Relaxed structures: amorphous Si61Ca34Al5 oxynitride with 31% N

A learned potential made each cell by melting and quenching, and DFT then relaxed it at 0 K.

A cell of the glass, with its volume free (Al2Ca14N18O40Si25), relaxed in r2SCAN+rVV10:
99
Lattice="10.843 0 0 0 10.843 0 0 0 10.843" pbc="T T T"
O 7.471 1.632 0.184
N 6.152 9.113 0.224
Si 4.769 9.965 0.805
O 0.052 6.291 0.874
N 2.699 5.274 1
O 0.461 3.82 1.243
Si 9.917 7.571 1.223
N 9.14 10.412 1.258
O 9.65 2.046 1.408
O 1.246 0.247 1.545
Si 8.345 1.058 1.467
Si 1.174 5.317 1.556
O 0.248 8.704 1.577
N 3.724 8.877 1.586
Ca 3.325 3.191 1.715
O 8.737 4.612 1.661
O 5.093 0.438 1.756
Si 9.848 3.53 1.958
Ca 4.288 6.509 1.99
Si 10.631 10.245 2.037
O 8.902 7.483 2.474
O 5.471 2.962 2.592
Ca 7.427 9.24 2.578
N 7.481 1.039 2.904
Si 5.851 1.367 2.852
Si 1.675 0.417 3.169
O 0.865 5.481 3.193
Si 3.579 8.946 3.261
O 2.079 2.048 3.373
O 5.837 5.503 3.372
O 10.119 3.354 3.577
Ca 8.06 5.729 3.582
N 0.15 10.636 3.677
O 2.865 7.591 3.834
O 5.159 8.79 3.815
Si 5.431 4.029 3.946
N 2.889 10.356 3.944
O 5.237 1.073 4.331
N 3.771 4.112 4.318
Si 0.134 4.565 4.3
Si 2.618 2.992 4.732
N 7.385 9.339 4.912
O 6.561 3.558 5.035
Ca 1.048 8.671 4.999
O 9.857 5.366 5.092
O 1.226 3.786 5.192
Al 3.897 0.406 5.28
Ca 7.304 1.035 5.343
Si 5.821 9.004 5.328
Ca 10.615 1.409 5.362
Ca 3.501 6.272 5.611
O 9.721 8.087 5.707
N 2.844 1.814 5.888
Si 8.647 9.267 6.022
O 9.173 10.778 6.118
N 4.87 10.088 6.314
Al 9.881 6.426 6.513
N 5.564 7.668 6.468
O 7.974 6.28 6.63
O 0.835 6.718 6.628
N 9.448 2.684 6.947
N 2.793 8.294 6.857
Ca 7.457 4.076 7.032
O 1.01 0.588 7.202
Si 4.33 8.746 7.282
Si 2.112 1.854 7.433
Si 7.026 7.382 7.363
O 7.934 8.779 7.499
Si 1.483 7.739 7.754
Si 10.523 3.648 7.935
O 0.316 8.953 7.879
O 9.992 5.211 7.958
N 1.316 3.223 8.066
O 3.325 1.28 8.346
Si 9.05 1.792 8.373
O 4.608 5.113 8.374
Si 0.309 10.512 8.41
O 7.383 1.931 8.478
N 9.684 0.356 8.889
O 4.609 8.59 8.901
N 6.739 6.929 8.98
O 1.781 7.113 9.201
O 9.745 3.05 9.383
Si 5.783 5.473 9.408
Ca 2.599 4.977 9.454
O 1.259 10.583 9.696
N 6.872 4.232 9.753
Si 3.735 1.35 9.894
Si 6.705 2.551 9.896
Ca 8.33 9.581 9.886
O 5.167 2.107 9.998
Si 5.67 7.916 9.973
Ca 8.933 5.424 10.193
O 3.893 10.675 10.456
Ca 0.518 1.703 10.605
O 2.704 2.276 10.699
O 5.106 6.468 10.656
O 9.156 7.699 10.661
Ca 2.028 8.832 10.763

A cell of the glass, with its volume free (Al2Ca14N18O40Si25), relaxed in r2SCAN+rVV10:
99
Lattice="10.8503 0 0 0 10.8503 0 0 0 10.8503" pbc="T T T"
N 2.672 3.048 0.047
N 7.139 10.346 0.138
Ca 4.849 4.558 0.311
Si 8.909 7.399 0.331
O 4.812 1.173 0.404
Si 8.857 10.301 0.383
O 7.279 2.088 0.495
N 7.107 7.483 0.474
Si 3.587 7.82 0.616
N 9.671 8.858 0.679
O 2.401 0.327 0.762
N 4.728 9.026 0.835
Si 3.256 1.78 0.916
Si 6.387 8.984 0.933
O 9.319 6.117 1.246
O 9.593 0.482 1.452
Ca 1.057 9.233 1.468
Ca 0.12 4.697 1.839
O 0.444 2.148 2.133
Si 7.308 2.614 2.07
O 6.272 3.836 2.067
O 2.754 7.509 2.055
N 8.87 3.003 2.542
O 4.716 5.66 2.485
O 6.905 9.291 2.464
N 3.236 2.078 2.606
Ca 7.282 5.849 2.573
Si 9.761 1.584 2.681
Ca 4.129 10.56 2.76
O 2.184 5.087 3.05
Si 3.329 6.262 2.979
O 6.635 1.542 3.202
Si 1.681 1.948 3.243
O 1.36 0.32 3.57
Ca 4.77 3.491 3.798
O 4.928 8.688 3.905
Si 6.525 8.815 3.974
O 9.596 0.901 4.137
O 1.155 2.952 4.426
N 7.422 7.537 4.428
O 2.821 9.4 4.363
O 3.439 6.742 4.52
O 4.691 0.765 4.706
Si 6.29 0.887 4.716
Al 1.893 4.581 4.739
O 7.86 4.944 4.663
O 6.969 10.215 4.812
Si 1.722 10.422 4.978
O 0.569 5.658 5.146
Si 3.802 8.227 5.13
Ca 8.764 3.02 5.186
Ca 9.109 9.513 5.196
Si 7.673 6.294 5.551
O 0.549 9.333 5.581
N 3.226 4.027 5.856
N 6.667 1.903 5.983
N 2.13 0.624 6.177
O 5.062 8.256 6.277
N 9.069 6.852 6.363
O 2.697 8.091 6.403
Si 10.51 5.933 6.453
Ca 4.235 1.707 6.812
N 6.48 5.891 6.797
Si 1.226 8.412 6.857
O 10.177 4.454 7.078
Ca 1.019 2.968 7.157
Si 5.385 7.094 7.343
Si 3.57 4.655 7.382
O 8.672 1.18 7.475
N 0.388 7.138 7.545
Si 7.148 1.831 7.604
O 9.359 9.493 7.636
Si 1.718 0.194 7.718
O 4.024 6.247 7.698
O 7.587 3.453 7.849
O 4.971 3.831 7.852
Al 9.461 7.727 7.947
O 0.205 0.793 8.029
Si 6.415 4.619 8.016
O 1.493 9.471 8.109
Si 9.582 0.118 8.253
N 2.309 4.423 8.449
O 2.726 0.945 8.695
O 6.034 7.785 8.701
N 6.197 1.207 8.838
Ca 2.133 6.699 9.225
Ca 9.28 4.543 9.268
N 8.746 7.018 9.457
O 0.234 3.147 9.555
N 6.626 5.209 9.577
Si 6.989 6.845 9.703
O 9.476 0.187 9.86
Si 1.65 3.973 9.935
Ca 3.748 10.248 9.922
Si 6.36 1.019 10.503
Ca 0.58 1.337 10.65
O 2.354 8.54 10.63
O 1.015 5.297 10.685
O 3.937 6.482 10.678

A cell of the glass, with its volume free (Al2Ca14N18O40Si25), relaxed in r2SCAN+rVV10:
99
Lattice="10.983 0 0 0 10.983 0 0 0 10.983" pbc="T T T"
O 10.544 8.08 0.243
O 3.959 7.059 0.271
Si 3.569 8.673 0.352
N 8.027 8.976 0.531
Si 5.391 6.356 0.627
Ca 8.416 0.713 0.675
N 8.396 3.264 0.893
Ca 6.048 2.79 1.25
O 2.806 3.767 1.153
Ca 0.831 9.703 1.307
O 0.38 5.88 1.354
Si 7.921 7.556 1.397
N 5.187 4.966 1.497
O 6.303 7.355 1.674
Ca 5.75 9.793 1.829
N 3.117 9.223 1.883
Ca 0.94 2.941 2.004
Si 3.664 4.688 2.172
O 6.757 0.675 2.432
N 8.798 6.592 2.366
Si 8.919 3.216 2.536
O 0.967 0.674 2.55
Si 10.345 5.845 2.674
O 2.78 5.974 2.67
N 9.325 1.459 2.856
O 10.013 9.818 2.91
N 10.16 4.197 3.062
Si 10.486 0.291 3.438
Si 7.701 1.394 3.522
N 7.457 3.117 3.507
Ca 6.524 5.425 3.469
Si 3.342 9.191 3.555
O 4.17 4.012 3.652
N 0.22 6.711 3.826
O 4.96 8.736 3.761
Si 1.866 6.467 3.945
Si 1.759 0.817 4.185
N 2.053 2.467 4.259
O 2.452 7.983 4.324
Ca 9.323 8.008 4.292
N 2.966 10.603 4.45
Si 3.031 3.673 4.826
N 0.276 0.331 4.93
N 7.093 7.28 4.962
O 7.66 1.094 5.088
N 2.132 5.19 5.089
Si 5.763 8.28 5.174
Ca 10.722 4.216 5.392
Al 7.354 2.99 5.514
O 6.96 4.729 5.6
Ca 1.173 9.334 5.757
O 6.102 9.678 5.881
O 9.3 5.922 5.966
O 4.557 7.493 5.958
Si 7.687 6.11 6.069
O 5.819 2.471 6.248
O 9.777 8.743 6.273
Ca 4.461 0.003 6.587
O 8.9 3.02 6.603
N 3.462 3.698 6.562
Ca 7.883 10.657 6.723
Si 2.305 5.03 6.792
Si 4.892 3.197 7.363
Si 3.845 7.659 7.409
O 0.927 4.549 7.493
O 2.817 6.376 7.539
N 3.125 9.19 7.609
O 7.435 6.308 7.682
Si 10.028 9.009 7.816
O 9.966 10.659 7.814
O 0.627 8.659 8.137
Si 8.964 2.607 8.165
Ca 9.82 5.965 8.214
O 5.388 4.379 8.335
O 6.169 10.664 8.345
O 7.668 1.657 8.423
O 4.832 1.898 8.453
O 5.013 7.337 8.48
O 10.342 1.906 8.726
Al 6.05 5.919 8.655
Si 1.952 9.444 8.778
O 1.372 0.033 8.895
N 8.998 8.417 8.975
Si 10.739 0.367 9.086
Si 6.195 1.126 9.052
O 8.877 3.903 9.15
Ca 6.51 8.744 9.445
O 0.722 6.209 9.694
Ca 1.771 4.319 9.909
O 6.411 6.274 10.348
O 2.265 8.973 10.328
Si 9.418 9.073 10.486
N 10.153 10.635 10.508
O 6.347 1.218 10.64
O 9.373 5.712 10.69
Si 9.401 4.021 10.753
O 4.895 9.427 10.83
O 10.935 3.516 10.905
Si 10.818 6.489 10.963

A cell of the glass, with its volume free (Al2Ca14N18O40Si25), relaxed in r2SCAN+rVV10:
99
Lattice="10.886 0 0 0 10.886 0 0 0 10.886" pbc="T T T"
N 9.061 1.735 0.345
O 5.693 2.058 0.541
Si 8.371 0.174 0.617
N 10.825 3.404 0.725
Si 1.419 4.238 0.895
N 2.157 10.45 0.859
Si 3.656 9.656 0.963
N 6.107 6.57 1.053
O 9.581 10.16 1.261
O 8.079 4.024 1.407
O 1.181 5.8 1.396
O 4.722 10.76 1.649
Si 9.35 3.036 1.659
Si 5.799 1.071 1.814
O 2.458 3.395 1.799
N 3.704 8.209 1.807
O 7.33 0.456 1.917
Ca 4.711 3.888 1.899
N 10.148 7.587 1.957
Si 5.11 7.382 2.117
Ca 1.099 1.363 2.178
Ca 8.056 6.07 2.393
Si 9.908 9.156 2.534
Si 0.183 6.345 2.668
O 10.138 5.014 2.903
O 5.513 1.928 3.149
O 6.134 8.298 3.113
N 9.711 2.398 3.18
O 4.767 6.105 3.227
O 0.365 9.94 3.247
O 8.77 9.333 3.65
Ca 2.401 8.484 3.798
Ca 8.275 0.807 3.99
N 0.906 6.764 4.102
Al 10.221 3.819 4.258
N 1.685 1.036 4.467
Ca 4.121 0.998 4.598
Si 5.56 5.963 4.647
Si 5.626 8.831 4.557
O 4.274 9.647 4.613
N 7.097 5.371 4.667
Si 0.623 10.637 4.773
O 6.759 9.764 5.344
O 10.071 0.114 5.498
O 0.358 3.129 5.545
O 5.581 7.454 5.454
N 9.832 5.201 5.552
O 4.386 5.328 5.604
Si 0.182 6.427 5.566
O 1.411 9.514 5.599
Si 1.692 2.23 5.661
N 3.227 2.838 5.757
Ca 8.967 8.909 5.776
Si 8.196 4.889 5.889
O 6.113 1.153 6.236
N 8.04 3.209 6.317
Si 3.963 4.049 6.537
O 1.524 5.929 6.503
O 10.47 7.578 6.567
Si 6.506 10.541 6.781
Ca 9.767 1.765 7.09
Si 6.678 2.574 7.061
O 5.468 3.671 7.097
O 1.334 1.695 7.268
O 7.902 5.905 7.256
Ca 5.601 6.184 7.46
O 8.039 10.422 7.472
O 3.367 7.778 7.6
Ca 1.147 8.875 7.637
Si 2.484 6.37 7.766
N 3.384 4.911 7.964
Ca 10.879 4.938 8.12
N 5.749 9.724 8.055
O 6.784 1.983 8.55
Si 2.022 1.485 8.716
O 7.86 8.06 8.666
Si 8.213 6.469 8.784
Al 4.42 8.633 8.839
O 9.942 3.066 8.941
O 1.444 6.715 8.923
Si 7.367 9.611 8.871
O 2.536 10.811 8.875
O 3.326 2.451 9.075
O 9.618 6.191 9.43
O 5.057 7.114 9.397
Si 3.448 4.107 9.515
O 7.034 5.618 9.567
Ca 5.153 0.727 9.699
O 0.453 9.413 9.701
N 0.811 1.294 9.921
O 1.968 4.329 10.209
Si 10.398 2.344 10.317
Ca 7.267 3.319 10.3
O 4.24 9.516 10.309
N 7.471 10.398 10.274
Si 1.416 10.558 10.272
N 4.754 4.556 10.445
Si 5.63 6.016 10.464
Ca 0.222 7.41 10.677

A cell of the glass, with its volume free (Al2Ca14N18O40Si25), relaxed in r2SCAN+rVV10:
99
Lattice="10.938 0 0 0 10.938 0 0 0 10.938" pbc="T T T"
O 7.384 9.491 0.282
Ca 4.681 1.022 0.504
O 8.84 0.656 0.559
Si 8.161 2.181 0.64
O 7.369 5.774 0.645
O 0.656 4.553 0.718
O 6.597 2.136 0.923
Ca 5.729 4.282 0.869
O 3.82 3.059 1.034
O 0.957 0.053 1.482
O 8.982 3.115 1.698
O 9.421 6.694 1.72
Ca 0.288 2.213 1.813
O 10.301 9.093 2.045
O 5.163 10.354 2.021
Si 7.834 6.36 2.119
Si 0.901 5.218 2.238
O 0.881 6.898 2.359
O 7.015 7.743 2.354
Ca 7.523 10.031 2.413
Si 3.49 3.657 2.479
O 2.471 4.954 2.484
Si 10.339 7.582 2.708
Si 0.066 10.474 2.714
O 4.171 7.999 3.006
N 9.898 0.648 3.242
O 2.544 2.427 3.157
N 4.843 4.193 3.312
N 10.778 4.463 3.313
Si 4.678 9.503 3.29
Al 8.878 3.945 3.35
N 7.773 5.394 3.48
O 0.998 9.839 3.921
Ca 5.701 6.721 4.013
O 3.52 10.216 4.166
Ca 2.36 7.452 4.33
O 10.026 7.724 4.258
O 6.016 9.536 4.322
Si 9.377 1.156 4.757
Si 2.349 2.395 4.767
N 8.634 2.746 4.817
O 7.861 0.243 4.993
Si 4.893 3.936 4.959
Si 0.327 4.544 5.015
Si 2.166 10.319 5.011
N 0.871 2.949 5.308
O 1.438 5.703 5.287
O 3.459 3.292 5.502
N 2.232 0.93 5.625
O 5.835 2.813 5.655
Ca 8.636 6.583 5.706
Si 6.766 10.034 5.729
N 5.031 5.327 5.938
O 4.046 7.874 5.894
Ca 10.342 9.309 5.938
Al 7.12 1.714 6.018
N 10.341 0.654 6.06
N 10.068 4.779 6.161
O 1.8 9.262 6.174
Si 0.731 1.583 6.337
Si 8.755 3.732 6.398
N 7.489 8.701 6.451
N 6.04 0.289 6.746
Si 4.31 6.642 6.869
N 7.653 4.865 6.962
N 8.306 2.339 7.313
Si 6.11 5.132 7.343
Ca 4.151 2.214 7.481
Ca 0.738 5.98 7.592
O 10.181 7.845 7.55
N 5.803 6.748 7.805
O 1.338 1.887 7.859
Si 6.73 8.158 7.899
Ca 3.311 9.175 7.888
N 3.132 6.432 8.091
O 5.027 4.312 8.433
Si 6.022 10.885 8.461
N 5.68 9.239 8.703
Si 8.617 1.76 8.809
O 7.958 7.644 8.989
Si 9.552 8.051 9.026
O 4.796 0.838 9.115
O 10.126 1.172 9.093
N 7.56 0.433 9.16
Si 0.794 1.17 9.237
O 0.093 4.465 9.161
Si 3.875 5.373 9.236
O 1.501 10.678 9.439
O 2.7 4.278 9.679
O 9.58 9.58 9.729
O 10.491 7.226 10.04
O 8.47 2.87 10.09
Si 1.203 3.942 10.162
O 1.122 2.301 10.438
Si 8.305 10.449 10.371
Ca 9.375 5.253 10.536
O 4.597 5.931 10.556
Ca 6.114 7.683 10.832
Ca 0.616 9.251 10.93

A cell of the glass, with its volume free (Al2Ca14N18O40Si25), relaxed in r2SCAN+rVV10:
99
Lattice="10.9115 0 0 0 10.9115 0 0 0 10.9115" pbc="T T T"
N 10.671 10.764 0.099
N 3.392 10.025 0.243
Ca 8.483 6.053 0.256
O 5.629 2.937 0.464
Si 5.231 7.157 0.542
O 1.21 8.209 0.538
N 1.92 1.531 0.865
Si 0.277 6.962 1.046
Al 5.702 1.321 1.065
Al 4.805 4.304 1.115
N 2.976 4.806 1.144
Si 2.624 8.779 1.102
Ca 0.885 3.612 1.195
Si 2.87 0.316 1.391
N 3.68 7.475 1.487
O 9.741 7.457 1.458
N 6.475 7.035 1.646
Ca 9.375 9.595 1.677
Ca 7.753 3.224 1.925
O 4.241 0.979 2.127
Si 2.809 6.111 2.251
O 1.163 6.404 2.357
N 2.42 9.894 2.406
O 5.696 4.489 2.581
N 6.634 1.177 2.716
O 8.137 5.239 2.833
Si 6.612 5.841 2.821
Si 5.173 0.739 3.546
O 10.903 9.986 3.467
N 0.496 3.175 3.604
Ca 4.748 8.12 3.626
O 8.939 1.96 3.671
O 3.228 6.089 3.809
Si 1.561 10.105 3.798
Si 7.823 0.696 3.93
N 8.352 10.022 3.866
O 5.179 10.169 4.068
O 6.161 6.382 4.301
O 1.95 0.679 4.366
O 9.948 7.788 4.485
Si 9.749 9.39 4.54
O 4.56 1.755 4.648
Si 10.061 2.769 4.558
Si 1.345 2.171 4.692
O 1.977 8.803 4.746
Ca 8.345 6.394 5.012
Ca 0.885 6.557 4.98
O 7.161 0.997 5.373
O 9.231 3.845 5.492
O 2.475 2.971 5.59
O 0.031 1.908 5.705
Ca 4.454 5.57 5.69
Si 3.902 2.263 6.028
O 10.247 10.022 5.952
Ca 6.476 9.775 6.11
Si 2.692 8.556 6.226
O 4.295 8.684 6.17
Ca 7.154 2.814 6.533
O 7.274 7.727 6.514
O 4.833 3.442 6.602
O 2.518 6.961 6.606
O 3.39 1.144 7.111
Si 9.512 4.342 7.128
O 10.847 7.745 7.15
O 0.156 4.752 7.243
N 8.199 5.314 7.245
Si 0.039 9.331 7.248
N 1.811 9.66 7.258
Si 7.188 6.568 7.626
O 5.644 5.984 7.703
O 9.202 3.022 8.061
Si 2.716 10.865 8.07
Ca 1.365 2.951 8.162
O 6.348 1.92 8.336
Ca 4.266 7.614 8.347
N 6.892 10.017 8.402
O 10.17 9.982 8.491
Ca 0.782 6.436 8.651
O 4.015 10.063 8.667
Ca 5.342 3.834 8.963
O 1.779 0.78 9.104
O 7.605 7.255 9.119
Si 6.885 0.642 9.165
O 3.018 4.141 9.318
Si 7.15 8.809 9.521
N 8.496 1.036 9.713
Si 9.281 2.603 9.714
O 2.711 6.738 9.705
Si 9.495 10.539 9.859
N 0.025 2.524 10.068
Si 4.741 10.007 10.167
N 5.555 8.463 10.296
Si 3.266 5.376 10.354
N 5.81 0.334 10.513
O 8.433 9.325 10.462
Si 0.814 1.083 10.57
O 8.52 3.698 10.69
N 4.986 5.623 10.655
O 0.083 5.784 10.858
